Relaxed structures: Pm-3m Pd3Sn(100) on Fm-3m Au(100)

1 cell of Pd3Sn(100) on 2 of Au(100), with [001] along [001]; the film is strained by +3.0% and +3.0% in the plane and −3.4% along its normal. The learned potential PET-MAD placed the film on the substrate, for up to three pairs of terminations. DFT then relaxed up to 6 Å on each side of the interface, with the rest of the substrate held and the rest of the film rigid, and the same atoms of each slab alone.

The interface (12 Au, 9 Pd and 3 Sn atoms), relaxed in r2SCAN+rVV10:
24
Lattice="2.9074 2.9074 0 -2.9074 2.9074 0 0 0 35.84" pbc="T T F"
Au -1.451 4.355 7.072
Au 1.456 4.355 7.072
Au 0.001 2.9 9.108
Au 0.001 5.807 9.108
Au -1.447 1.457 11.176
Au -1.447 4.364 11.176
Au -2.9 2.91 13.221
Au 0.007 2.91 13.207
Au -1.447 1.455 15.245
Au -1.447 4.363 15.245
Au -2.9 2.908 17.278
Au 0.007 2.908 17.299
Pd -1.447 1.454 19.218
Pd -1.447 4.361 19.218
Sn -2.9 2.907 21.07
Pd 0.006 2.907 21.095
Pd -1.447 1.452 22.997
Pd -1.447 4.361 22.996
Sn -2.899 2.906 24.88
Pd 0.005 2.908 24.921
Pd -1.444 1.455 26.834
Pd -1.443 4.365 26.836
Sn -2.896 2.909 28.688
Pd 0.01 2.91 28.706

The strained slab of Pm-3m Pd3Sn(100) alone (9 Pd and 3 Sn atoms), relaxed in r2SCAN+rVV10:
12
Lattice="2.9074 2.9074 0 -2.9074 2.9074 0 0 0 23.04" pbc="T T F"
Pd -1.445 1.448 6.817
Pd -1.447 4.356 6.817
Sn -2.9 2.901 8.554
Pd 0.007 2.903 8.653
Pd -1.446 1.448 10.539
Pd -1.448 4.357 10.539
Sn -2.899 2.901 12.403
Pd 0.004 2.903 12.444
Pd -1.444 1.45 14.357
Pd -1.443 4.361 14.359
Sn -2.896 2.904 16.211
Pd 0.01 2.906 16.229

The interface (12 Au, 9 Pd and 3 Sn atoms), relaxed in r2SCAN+rVV10:
24
Lattice="2.9074 2.9074 0 -2.9074 2.9074 0 0 0 35.84" pbc="T T F"
Au -1.451 4.355 7.014
Au 1.456 4.355 7.014
Au 0.001 2.9 9.051
Au 0.001 5.807 9.051
Au -1.447 1.457 11.118
Au -1.447 4.364 11.118
Au 0.003 0.005 13.157
Au 0.003 2.913 13.157
Au 1.451 1.459 15.148
Au -1.457 1.459 15.249
Au -0.008 2.912 17.262
Au 2.9 2.913 17.261
Pd 1.442 4.365 19.248
Sn 1.442 1.459 19.418
Pd -0.013 2.912 21.241
Pd 2.895 2.912 21.241
Pd 1.441 4.365 23.145
Sn 1.44 1.458 23.183
Pd -0.014 2.913 25.067
Pd 2.892 2.91 25.069
Pd 1.442 4.368 26.943
Sn 1.44 1.455 27.034
Pd -0.008 2.913 28.782
Pd 2.893 2.91 28.783

The strained slab of Pm-3m Pd3Sn(100) alone (9 Pd and 3 Sn atoms), relaxed in r2SCAN+rVV10:
12
Lattice="2.9074 2.9074 0 -2.9074 2.9074 0 0 0 23.04" pbc="T T F"
Pd 1.429 4.363 6.804
Sn 1.427 1.45 6.876
Pd -0.024 2.907 8.703
Pd 2.88 2.906 8.703
Pd 1.428 4.362 10.573
Sn 1.427 1.452 10.681
Pd -0.026 2.908 12.516
Pd 2.88 2.906 12.517
Pd 1.431 4.363 14.392
Sn 1.428 1.451 14.482
Pd -0.02 2.909 16.231
Pd 2.882 2.906 16.231
